Relaxed structures from a DFT study of an O vacancy near the interface of amorphous Al2O3 on β-Ga2O3(-201)

They can include metastable forms and reference structures, such as a clean host or a free molecule. Learned potentials proposed many of the starting structures, and made any amorphous part.

A reaction's end (Al48Ga60H2O161), relaxed in r2SCAN:
271
Lattice="10.5862 0 0 0.3246 10.5813 0 0 0 25.3893" pbc="T T T"
Al 0.464 9.934 0.027
Ga 5.971 8.678 0.122
Ga 3.679 6.657 0.213
Ga 9.88 2.254 0.345
Ga 7.831 0.14 0.418
Ga 1.69 4.235 0.44
O 3.378 4.854 0.823
O 5.448 6.938 0.786
O 7.605 9.073 1.039
O 0.985 2.671 1.088
O 0.398 5.514 1.076
O 4.765 9.947 1.105
O 9.594 0.465 1.18
O 3.882 1.907 1.237
O 6.207 4.014 1.159
O 8.388 6.13 1.165
O 6.653 1.426 1.266
O 2.612 7.687 1.287
O 10.489 8.488 1.314
O 1.851 10.425 1.315
O 8.815 3.38 1.412
Ga 6.458 5.878 2.019
Ga 4.342 3.755 2.081
Ga 2.079 1.596 2.227
Ga 1.04 7.181 2.244
Ga 8.691 8.02 2.186
Ga 3.216 9.271 2.165
Ga 5.073 0.783 2.415
Ga 7.272 2.889 2.48
Ga 9.382 4.94 2.478
Ga 10.843 10.105 2.629
O 4.941 5.302 3.127
O 2.767 3.203 3.162
O 7.122 7.354 3.158
O 3.319 0.379 3.296
O 5.506 2.518 3.33
O 9.894 6.71 3.263
O 7.667 4.63 3.358
O 2.072 6.025 3.426
O 4.29 8.184 3.419
O 1.491 8.827 3.41
O 0.63 1.07 3.487
O 9.261 9.439 3.46
O 6.457 10.249 3.514
O 8.326 1.757 3.602
O 10.521 3.922 3.572
Ga 3.785 6.49 3.948
Ga 5.99 8.528 4.018
Ga 10.01 2.256 4.149
Ga 1.661 4.35 4.063
Ga 7.796 0.093 4.16
Ga 9.752 6.88 5.133
Ga 3.193 0.52 5.151
Ga 5.379 2.643 5.186
Ga 7.558 4.766 5.205
Ga 1.381 8.952 5.25
O 4.893 0.956 5.719
O 9.262 5.203 5.73
O 0.848 7.277 5.744
O 7.073 3.078 5.753
O 3.068 9.432 5.754
O 2.053 1.713 5.948
O 4.224 3.838 5.929
O 1.491 4.484 5.927
O 6.409 5.972 5.925
O 3.666 6.605 5.856
O 5.866 8.714 5.902
O 7.685 0.255 6.002
O 9.864 2.381 5.998
O 8.608 8.055 5.955
O 10.789 10.162 5.983
Ga 4.852 5.388 6.92
Ga 1.903 6.226 6.947
Ga 4.103 8.354 6.94
Ga 0.504 1.128 6.984
Ga 8.105 2.02 7.014
Ga 2.672 3.249 6.955
Ga 10.286 4.135 6.982
Ga 7.055 7.486 6.961
Ga 9.234 9.585 6.995
Ga 6.255 10.479 6.975
O 9.309 0.766 8.013
O 6.539 1.446 8.009
O 0.913 2.89 7.981
O 8.733 3.559 8.023
O 3.111 5.016 7.97
O 0.358 5.645 8.002
O 5.285 7.128 7.962
O 2.535 7.769 7.955
O 7.46 9.232 8.005
O 4.723 9.889 7.994
O 1.545 0.053 8.207
O 3.707 2.182 8.181
O 5.902 4.337 8.176
O 8.092 6.414 8.207
O 10.274 8.518 8.226
Ga 5.382 2.672 8.728
Ga 3.235 0.501 8.767
Ga 7.581 4.756 8.806
Ga 9.788 6.835 8.787
Ga 1.391 8.949 8.772
Ga 0.776 3.023 9.838
Ga 2.982 5.148 9.836
Ga 5.185 7.257 9.827
Ga 9.201 0.88 9.872
Ga 7.366 9.348 9.871
O 0.312 1.332 10.388
O 2.478 3.463 10.368
O 4.676 5.593 10.398
O 6.882 7.663 10.405
O 9.048 9.785 10.446
O 3.137 0.626 10.623
O 5.261 2.828 10.587
O 10.204 4.194 10.639
O 9.693 6.949 10.649
O 4.028 8.44 10.611
O 1.282 9.065 10.629
O 8.018 2.055 10.667
O 7.473 4.858 10.672
O 1.841 6.317 10.668
O 6.246 10.58 10.692
Ga 1.344 0.265 11.639
Ga 6.385 1.637 11.56
Ga 4.656 9.96 11.639
Ga 3.471 2.442 11.655
Ga 8.671 3.619 11.689
Ga 5.67 4.559 11.691
Ga 0.27 5.725 11.682
Ga 7.905 6.599 11.7
Ga 2.481 7.851 11.667
Ga 10.134 8.696 11.669
O 1.949 1.804 12.624
O 4.098 3.992 12.63
O 10.72 10.259 12.629
O 4.688 1.292 12.678
O 6.89 3.255 12.729
O 6.341 6.046 12.698
O 8.592 8.091 12.658
O 2.913 9.606 12.666
O 9.627 2.453 12.84
O 9.122 5.365 12.769
O 0.729 7.503 12.783
O 5.816 8.899 12.788
O 1.275 4.624 12.855
O 3.505 6.845 12.942
Ga 8.99 0.727 13.299
Ga 0.729 2.937 13.386
Ga 7.614 9.448 13.392
Ga 2.936 5.162 13.458
Ga 5.215 7.299 13.454
H 6.206 0.375 13.822
H 6.005 10.423 13.811
Al 2.783 9.748 14.435
Al 4.654 1.27 14.527
Al 6.881 3.425 14.54
Al 9.143 5.5 14.597
Al 0.574 7.645 14.597
O 4.422 10.196 14.944
O 1.292 0.262 15.142
O 6.295 1.834 15.055
O 8.54 3.885 15.068
O 0.191 5.981 15.11
O 9.074 0.996 15.192
O 0.72 2.925 15.215
O 5.656 4.571 15.204
O 2.174 8.244 15.152
O 2.869 5.075 15.267
O 8.019 6.676 15.315
O 5.338 7.394 15.304
O 7.323 9.441 15.286
O 3.508 2.349 15.355
O 10.004 8.762 15.393
Al 6.436 6.101 15.937
Al 1.844 1.733 16.013
Al 7.34 0.691 16.141
Al 4.058 3.931 16.101
Al 9.636 2.727 16.197
Al 5.59 9.053 16.165
Al 10.511 10.373 16.154
Al 1.352 5.167 16.445
Al 8.467 8.303 16.416
O 5.657 0.129 17.047
Al 2.351 8.317 16.958
O 0.124 1.386 17.123
O 7.991 2.268 17.088
O 10.476 4.184 17.181
O 1.508 6.793 17.341
O 6.744 8.059 17.346
O 3.963 9.051 17.252
O 8.737 10.213 17.262
O 2.648 4.188 17.432
O 6.937 5.247 17.394
O 1.05 9.463 17.447
O 2.616 1.043 17.541
O 5.094 3.524 17.662
O 9.315 7.197 17.701
Al 4.102 0.143 17.906
Al 6.978 3.41 18.095
Al 1.088 0.429 18.281
Al 8.216 5.946 18.362
Al 3.81 4.114 18.724
Al 0.33 7.426 18.684
Al 7.799 0.538 18.828
Al 10.217 4.103 18.913
O 8.465 4.26 18.996
Al 6.628 8.265 19.117
O 6.621 1.912 19.168
O 10.708 5.746 19.553
O 2.104 7.905 19.628
O 4.37 0.436 19.66
O 4.174 5.557 19.667
O 7.486 6.803 19.724
O 4.924 8.333 19.718
O 7.54 9.63 19.714
O 9.139 0.688 19.909
O 0.463 2.872 19.861
O 10.3 8.585 19.923
O 1.166 0.173 19.954
O 3.488 2.933 20.001
Al 3.607 7.171 20.118
Al 5.213 2.059 20.278
Al 1.94 3.064 20.819
Al 1.232 9.103 20.848
Al 4.413 9.709 20.794
Al 10.53 1.273 20.904
Al 9.056 9.601 20.869
O 5.814 3.713 20.974
Al 5.031 5.293 21.341
Al 0.33 5.817 21.3
Al 7.99 6.489 21.395
O 1.668 4.654 21.671
O 9.245 5.234 21.841
O 4.086 6.855 21.806
O 2.914 9.425 21.769
O 8.646 8.027 21.928
O 10.604 10.235 21.927
O 5.395 1.467 21.978
O 1.575 1.819 21.957
O 0.906 7.318 22.003
O 6.41 6.234 22.077
O 5.541 9.311 22.089
O 9.5 2.206 22.244
O 8.144 10.542 22.327
Al 6.159 0.062 22.748
Al 5.609 3.129 22.763
O 4.293 4.404 22.772
Al 5.483 7.635 22.827
Al 8.895 3.733 22.898
Al 9.264 0.64 23.215
Al 2.65 4.754 23.171
O 7.196 3.698 23.493
Al 3.103 9.403 23.558
Al 1.739 1.713 23.679
Al 0.978 7.364 23.735
Al 8.626 8.286 23.675
O 6.917 7.956 23.996
O 3.055 0.524 24.105
O 2.062 3.4 24.154
O 2.191 6.124 24.22
O 9.865 7.036 24.245
O 4.267 8.15 24.193
O 1.527 8.945 24.266
O 0.24 1.022 24.363
O 5.274 2.412 24.411
O 9.755 4.139 24.415
O 9.414 9.721 24.408
O 6.2 10.491 24.506
O 8.26 1.666 24.682
Al 4.491 0.966 25.145
Al 6.823 2.877 25.146
Al 9.583 5.653 25.299

A reaction's end (Al48Ga60H2O161), relaxed in r2SCAN:
271
Lattice="10.5862 0 0 0.3246 10.5813 0 0 0 25.3893" pbc="T T T"
Al 0.463 9.93 0.027
Ga 5.973 8.678 0.128
Ga 3.681 6.655 0.215
Ga 9.881 2.254 0.344
Ga 7.833 0.141 0.42
Ga 1.692 4.233 0.437
O 3.382 4.852 0.818
O 5.451 6.939 0.788
O 7.609 9.073 1.036
O 0.987 2.669 1.082
O 0.4 5.512 1.071
O 4.766 9.947 1.103
O 9.596 0.466 1.177
O 3.884 1.905 1.235
O 6.207 4.015 1.157
O 8.39 6.131 1.163
O 6.655 1.43 1.262
O 2.615 7.689 1.283
O 10.493 8.49 1.308
O 1.854 10.425 1.309
O 8.817 3.385 1.408
Ga 6.463 5.881 2.022
Ga 4.347 3.759 2.082
Ga 2.084 1.597 2.224
Ga 1.045 7.183 2.242
Ga 8.697 8.022 2.185
Ga 3.218 9.272 2.167
Ga 5.075 0.788 2.416
Ga 7.276 2.896 2.48
Ga 9.388 4.944 2.478
Ga 10.85 10.109 2.626
O 4.945 5.305 3.127
O 2.772 3.206 3.157
O 7.129 7.358 3.158
O 3.325 0.381 3.295
O 5.51 2.522 3.329
O 9.904 6.717 3.255
O 7.671 4.637 3.354
O 2.081 6.029 3.424
O 4.298 8.185 3.417
O 1.5 8.832 3.405
O 0.639 1.073 3.482
O 9.268 9.444 3.454
O 6.464 10.252 3.507
O 8.335 1.761 3.591
O 10.532 3.925 3.562
Ga 3.792 6.494 3.954
Ga 5.996 8.533 4.018
Ga 10.019 2.26 4.141
Ga 1.67 4.354 4.062
Ga 7.803 0.099 4.154
Ga 9.765 6.896 5.127
Ga 3.206 0.528 5.151
Ga 5.388 2.654 5.188
Ga 7.57 4.778 5.205
Ga 1.398 8.963 5.246
O 4.907 0.963 5.712
O 7.086 3.087 5.739
O 9.28 5.217 5.708
O 0.862 7.289 5.739
O 3.085 9.438 5.75
O 2.073 1.725 5.95
O 4.235 3.851 5.931
O 1.507 4.493 5.924
O 6.419 5.978 5.934
O 3.676 6.614 5.862
O 8.621 8.07 5.946
O 5.877 8.72 5.902
O 7.699 0.267 5.993
O 9.886 2.39 5.986
O 10.808 10.175 5.975
Ga 4.865 5.394 6.935
Ga 1.919 6.242 6.947
Ga 4.114 8.364 6.946
Ga 0.52 1.143 6.98
Ga 8.12 2.035 7.004
Ga 2.691 3.259 6.965
Ga 10.309 4.152 6.964
Ga 7.068 7.5 6.959
Ga 9.248 9.602 6.984
Ga 6.268 10.492 6.972
O 9.33 0.781 7.999
O 6.554 1.455 7.996
O 0.933 2.907 7.978
O 8.749 3.59 7.973
O 3.122 5.03 7.976
O 0.371 5.667 7.984
O 5.291 7.137 7.972
O 2.542 7.788 7.958
O 7.48 9.247 7.996
O 4.736 9.899 7.991
O 1.563 0.071 8.207
O 3.733 2.195 8.193
O 5.911 4.335 8.19
O 8.107 6.432 8.194
O 10.276 8.548 8.232
Ga 3.255 0.515 8.77
Ga 5.411 2.667 8.762
Ga 7.6 4.765 8.782
Ga 9.802 6.854 8.771
Ga 1.397 8.972 8.772
Ga 0.804 3.052 9.838
Ga 2.992 5.16 9.846
Ga 5.189 7.275 9.841
Ga 9.21 0.943 9.853
Ga 7.376 9.378 9.857
O 0.33 1.362 10.386
O 2.505 3.474 10.387
O 4.683 5.604 10.415
O 6.885 7.701 10.403
O 8.046 2.221 10.484
O 9.027 9.866 10.498
O 3.149 0.643 10.627
O 5.287 2.799 10.628
O 10.232 4.252 10.596
O 7.484 4.927 10.637
O 9.706 6.995 10.627
O 1.277 9.099 10.63
O 5.927 0.009 10.665
O 1.851 6.351 10.656
O 4.052 8.462 10.651
Ga 6.502 1.628 11.548
Ga 1.361 0.286 11.625
Ga 8.681 3.678 11.643
Ga 7.897 6.582 11.645
Ga 3.53 2.415 11.656
Ga 5.678 4.581 11.718
Ga 0.274 5.764 11.662
Ga 2.474 7.886 11.659
Ga 10.103 8.724 11.676
Ga 4.691 10.007 11.67
O 1.989 1.812 12.633
O 10.706 10.308 12.612
O 4.736 1.173 12.706
H 7.558 1.254 12.684
O 6.917 3.448 12.712
O 4.115 3.967 12.652
O 9.142 5.365 12.742
O 6.31 6.115 12.683
O 8.599 7.982 12.67
O 2.895 9.617 12.672
O 9.707 2.553 12.793
O 1.292 4.671 12.839
O 0.711 7.544 12.781
O 5.752 8.916 12.881
O 3.452 6.848 12.954
H 8.343 10.246 13.234
Ga 9.131 0.876 13.318
Ga 0.8 2.99 13.374
Ga 2.95 5.149 13.454
Ga 5.139 7.284 13.475
Ga 7.459 9.06 13.566
Al 2.784 9.729 14.44
Al 4.672 1.188 14.507
Al 6.884 3.379 14.502
Al 9.129 5.491 14.563
Al 0.55 7.642 14.596
O 6.331 1.716 14.923
O 4.441 10.138 14.946
O 1.285 0.246 15.14
O 8.541 3.87 15.055
O 10.761 5.973 15.103
O 9.061 0.987 15.17
O 0.732 2.917 15.207
O 5.658 4.505 15.207
O 2.152 8.235 15.163
O 2.87 5.041 15.262
O 7.992 6.67 15.294
O 5.314 7.353 15.329
O 3.535 2.295 15.35
O 9.964 8.75 15.401
O 7.233 9.418 15.35
Al 6.423 6.046 15.913
Al 1.851 1.718 15.998
Al 7.297 0.676 16.125
Al 4.054 3.887 16.093
Al 10.498 10.359 16.148
Al 9.625 2.733 16.193
Al 5.542 9.033 16.2
Al 1.345 5.151 16.436
Al 8.443 8.304 16.479
O 7.947 2.263 17.043
Al 2.324 8.309 16.969
O 5.624 0.145 17.057
O 0.086 1.375 17.11
O 10.467 4.171 17.177
O 1.488 6.777 17.342
O 3.933 9.049 17.273
O 8.708 10.206 17.251
O 2.637 4.164 17.426
O 6.921 5.234 17.391
O 6.724 8.057 17.384
O 1.024 9.46 17.445
O 2.586 1.042 17.544
O 5.082 3.502 17.664
O 9.294 7.18 17.715
Al 4.075 0.151 17.917
Al 6.962 3.393 18.084
Al 1.054 0.43 18.279
Al 8.19 5.929 18.371
Al 3.799 4.106 18.721
Al 0.317 7.403 18.695
Al 7.778 0.518 18.834
Al 10.207 4.089 18.91
O 8.454 4.239 18.984
Al 6.608 8.249 19.145
O 6.617 1.901 19.167
O 10.696 5.729 19.557
O 2.088 7.891 19.624
O 4.356 0.434 19.668
O 4.163 5.55 19.663
O 7.469 6.782 19.739
O 4.904 8.327 19.729
O 7.53 9.616 19.725
O 1.155 0.16 19.949
O 9.132 0.674 19.897
O 0.456 2.858 19.854
O 10.287 8.57 19.924
O 3.48 2.928 20
Al 3.591 7.162 20.123
Al 5.207 2.055 20.279
Al 1.931 3.053 20.817
Al 1.219 9.093 20.847
Al 4.398 9.706 20.8
Al 10.52 1.261 20.902
Al 9.048 9.589 20.875
O 5.81 3.708 20.97
Al 5.022 5.285 21.341
Al 0.32 5.804 21.305
Al 7.98 6.478 21.41
O 1.659 4.643 21.669
O 9.236 5.223 21.843
O 4.074 6.843 21.809
O 2.901 9.414 21.77
O 8.637 8.018 21.933
O 10.594 10.225 21.922
O 5.391 1.461 21.977
O 1.567 1.808 21.953
O 0.896 7.307 22.002
O 6.397 6.225 22.087
O 5.529 9.306 22.092
O 9.492 2.197 22.238
O 8.138 10.536 22.325
Al 6.153 0.055 22.749
Al 5.605 3.122 22.764
O 4.285 4.393 22.768
Al 5.473 7.629 22.832
Al 8.889 3.721 22.9
Al 9.257 0.634 23.217
Al 2.644 4.747 23.169
O 7.191 3.692 23.493
Al 3.096 9.396 23.559
Al 1.736 1.707 23.677
Al 0.971 7.356 23.734
Al 8.62 8.28 23.682
O 6.91 7.953 23.997
O 3.053 0.517 24.102
O 2.06 3.393 24.15
O 2.183 6.116 24.218
O 9.859 7.028 24.244
O 4.258 8.141 24.193
O 1.52 8.938 24.262
O 0.236 1.016 24.358
O 5.27 2.406 24.41
O 9.755 4.132 24.411
O 9.41 9.717 24.407
O 6.197 10.487 24.505
O 8.26 1.663 24.678
Al 4.487 0.96 25.145
Al 6.818 2.87 25.149
Al 9.581 5.644 25.3

A reaction's end (Al48Ga60H2O161), relaxed in r2SCAN:
271
Lattice="10.5862 0 0 0.3246 10.5813 0 0 0 25.3893" pbc="T T T"
Al 0.456 9.925 0.03
Ga 5.966 8.673 0.131
Ga 3.675 6.651 0.218
Ga 9.875 2.25 0.347
Ga 7.827 0.136 0.423
Ga 1.686 4.23 0.439
O 3.375 4.848 0.821
O 5.444 6.934 0.792
O 7.602 9.069 1.04
O 0.981 2.665 1.086
O 0.393 5.508 1.074
O 4.76 9.943 1.106
O 9.589 0.462 1.18
O 3.877 1.901 1.238
O 6.201 4.01 1.16
O 8.383 6.127 1.167
O 6.649 1.425 1.265
O 2.608 7.685 1.286
O 10.487 8.486 1.312
O 1.848 10.421 1.312
O 8.811 3.381 1.411
Ga 6.457 5.877 2.026
Ga 4.341 3.754 2.085
Ga 2.078 1.594 2.227
Ga 1.039 7.179 2.245
Ga 8.691 8.018 2.188
Ga 3.212 9.268 2.17
Ga 5.069 0.784 2.419
Ga 7.27 2.892 2.482
Ga 9.382 4.941 2.481
Ga 10.844 10.105 2.629
O 4.939 5.301 3.131
O 2.766 3.202 3.16
O 7.123 7.354 3.162
O 3.318 0.378 3.298
O 5.504 2.518 3.332
O 9.897 6.713 3.258
O 7.664 4.634 3.357
O 2.075 6.025 3.427
O 4.291 8.182 3.42
O 1.494 8.827 3.408
O 0.632 1.069 3.485
O 9.261 9.44 3.458
O 6.458 10.248 3.51
O 8.329 1.757 3.594
O 10.525 3.921 3.565
Ga 3.786 6.49 3.957
Ga 5.99 8.529 4.021
Ga 10.013 2.256 4.144
Ga 1.663 4.35 4.065
Ga 7.796 0.095 4.156
Ga 9.759 6.893 5.13
Ga 3.199 0.525 5.154
Ga 5.381 2.651 5.19
Ga 7.563 4.775 5.208
Ga 1.391 8.96 5.249
O 4.901 0.96 5.715
O 7.079 3.084 5.742
O 9.273 5.213 5.711
O 0.855 7.286 5.742
O 3.078 9.435 5.753
O 4.229 3.847 5.934
O 1.501 4.49 5.926
O 6.412 5.974 5.937
O 3.67 6.61 5.864
O 8.614 8.067 5.949
O 5.871 8.717 5.904
O 7.692 0.263 5.995
O 2.067 1.722 5.953
O 9.879 2.386 5.988
O 10.801 10.171 5.978
Ga 4.858 5.391 6.937
Ga 1.913 6.239 6.95
Ga 4.107 8.361 6.949
Ga 0.513 1.139 6.983
Ga 8.114 2.032 7.006
Ga 2.684 3.256 6.967
Ga 10.302 4.148 6.966
Ga 7.061 7.496 6.962
Ga 9.242 9.599 6.986
Ga 6.262 10.489 6.974
O 9.323 0.778 8.001
O 6.548 1.452 7.998
O 0.927 2.904 7.981
O 8.743 3.587 7.975
O 3.115 5.027 7.979
O 0.364 5.664 7.987
O 5.285 7.134 7.975
O 2.536 7.785 7.961
O 7.473 9.243 7.999
O 4.73 9.896 7.993
O 1.556 0.068 8.21
O 3.727 2.192 8.195
O 5.904 4.332 8.193
O 8.1 6.429 8.197
O 10.27 8.545 8.234
Ga 3.248 0.511 8.772
Ga 5.405 2.664 8.764
Ga 7.594 4.762 8.785
Ga 9.796 6.851 8.774
Ga 1.39 8.969 8.775
Ga 0.798 3.049 9.841
Ga 2.986 5.157 9.849
Ga 5.184 7.272 9.843
Ga 9.204 0.941 9.855
Ga 7.37 9.374 9.86
O 0.325 1.359 10.389
O 2.5 3.471 10.39
O 4.677 5.6 10.418
O 6.88 7.697 10.406
O 8.041 2.22 10.486
O 9.021 9.864 10.501
O 3.143 0.639 10.629
O 5.28 2.795 10.63
O 10.226 4.25 10.598
O 7.478 4.923 10.64
O 9.7 6.992 10.63
O 1.271 9.095 10.633
O 5.921 0.006 10.666
O 1.845 6.348 10.659
O 4.047 8.458 10.655
Ga 1.356 0.283 11.627
Ga 6.497 1.624 11.551
Ga 8.676 3.674 11.645
Ga 7.891 6.578 11.649
Ga 3.525 2.412 11.659
Ga 5.673 4.576 11.72
Ga 0.269 5.761 11.665
Ga 2.469 7.883 11.662
Ga 10.098 8.721 11.679
Ga 4.686 10.004 11.673
O 1.985 1.809 12.636
O 10.702 10.305 12.615
O 4.731 1.17 12.709
H 7.558 1.241 12.679
O 6.912 3.44 12.714
O 4.109 3.964 12.655
O 9.136 5.362 12.744
O 6.305 6.11 12.686
O 8.592 7.981 12.67
O 2.889 9.613 12.675
O 9.703 2.551 12.797
O 1.286 4.668 12.842
O 0.705 7.541 12.784
O 5.748 8.912 12.883
O 3.447 6.845 12.957
Ga 9.128 0.874 13.322
H 8.344 10.24 13.252
Ga 0.796 2.987 13.378
Ga 2.945 5.146 13.457
Ga 5.134 7.28 13.478
Ga 7.454 9.056 13.572
Al 2.779 9.726 14.443
Al 4.667 1.183 14.51
Al 6.879 3.375 14.505
Al 9.124 5.488 14.566
Al 0.545 7.638 14.6
O 6.327 1.711 14.925
O 4.436 10.133 14.949
O 1.28 0.243 15.143
O 8.536 3.866 15.057
O 10.756 5.969 15.106
O 9.058 0.985 15.174
O 0.728 2.915 15.211
O 5.653 4.501 15.209
O 2.146 8.232 15.167
O 2.865 5.038 15.266
O 7.986 6.667 15.296
O 5.309 7.349 15.333
O 3.53 2.291 15.354
O 9.959 8.747 15.405
O 7.226 9.414 15.355
Al 6.418 6.042 15.915
Al 1.846 1.716 16.002
Al 7.291 0.672 16.13
Al 4.049 3.884 16.096
Al 10.496 10.357 16.149
Al 9.62 2.73 16.196
Al 5.536 9.028 16.204
Al 1.339 5.146 16.44
Al 8.438 8.304 16.485
O 7.94 2.261 17.044
Al 2.318 8.305 16.973
O 5.617 0.142 17.06
O 0.081 1.372 17.114
O 10.46 4.168 17.18
O 1.483 6.773 17.345
O 3.928 9.046 17.276
O 8.701 10.202 17.256
O 2.631 4.159 17.428
O 6.915 5.231 17.393
O 6.719 8.054 17.388
O 1.02 9.458 17.447
O 2.58 1.039 17.548
O 5.077 3.499 17.667
O 9.289 7.177 17.719
Al 4.069 0.148 17.92
Al 6.956 3.39 18.087
Al 1.049 0.427 18.283
Al 8.184 5.926 18.373
Al 3.792 4.101 18.723
Al 0.312 7.398 18.7
Al 7.771 0.513 18.839
Al 10.201 4.085 18.913
O 8.447 4.235 18.987
Al 6.601 8.244 19.15
O 6.611 1.896 19.17
O 10.69 5.724 19.56
O 2.082 7.887 19.627
O 4.35 0.43 19.672
O 4.157 5.546 19.666
O 7.463 6.778 19.742
O 4.898 8.322 19.732
O 7.523 9.611 19.729
O 9.126 0.67 19.901
O 0.45 2.853 19.857
O 10.281 8.566 19.928
O 1.149 0.156 19.953
O 3.474 2.924 20.003
Al 3.584 7.157 20.127
Al 5.201 2.051 20.282
Al 1.925 3.049 20.82
Al 4.392 9.701 20.804
Al 10.513 1.257 20.906
Al 1.213 9.089 20.85
Al 9.042 9.584 20.879
O 5.804 3.703 20.974
Al 5.016 5.28 21.344
Al 0.314 5.799 21.309
Al 7.974 6.473 21.413
O 1.653 4.639 21.672
O 9.229 5.218 21.847
O 4.068 6.838 21.812
O 2.894 9.409 21.773
O 8.631 8.013 21.937
O 10.588 10.221 21.926
O 5.385 1.457 21.98
O 1.561 1.804 21.957
O 0.89 7.302 22.005
O 6.391 6.221 22.09
O 5.522 9.301 22.096
O 9.486 2.192 22.241
O 8.132 10.531 22.329
Al 6.146 0.051 22.753
Al 5.599 3.118 22.767
O 4.279 4.388 22.771
Al 5.466 7.624 22.836
Al 8.883 3.717 22.904
Al 9.251 0.63 23.221
Al 2.638 4.743 23.172
O 7.184 3.687 23.496
Al 3.09 9.391 23.562
Al 1.73 1.702 23.68
Al 0.965 7.351 23.738
Al 8.613 8.275 23.686
O 6.904 7.948 24
O 3.046 0.512 24.105
O 2.054 3.389 24.153
O 2.177 6.111 24.222
O 9.853 7.024 24.247
O 4.252 8.136 24.196
O 1.513 8.933 24.266
O 0.23 1.011 24.362
O 5.264 2.401 24.413
O 9.749 4.127 24.415
O 9.404 9.713 24.41
O 6.191 10.483 24.508
O 8.254 1.659 24.681
Al 4.48 0.955 25.148
Al 6.812 2.866 25.152
Al 9.575 5.639 25.303
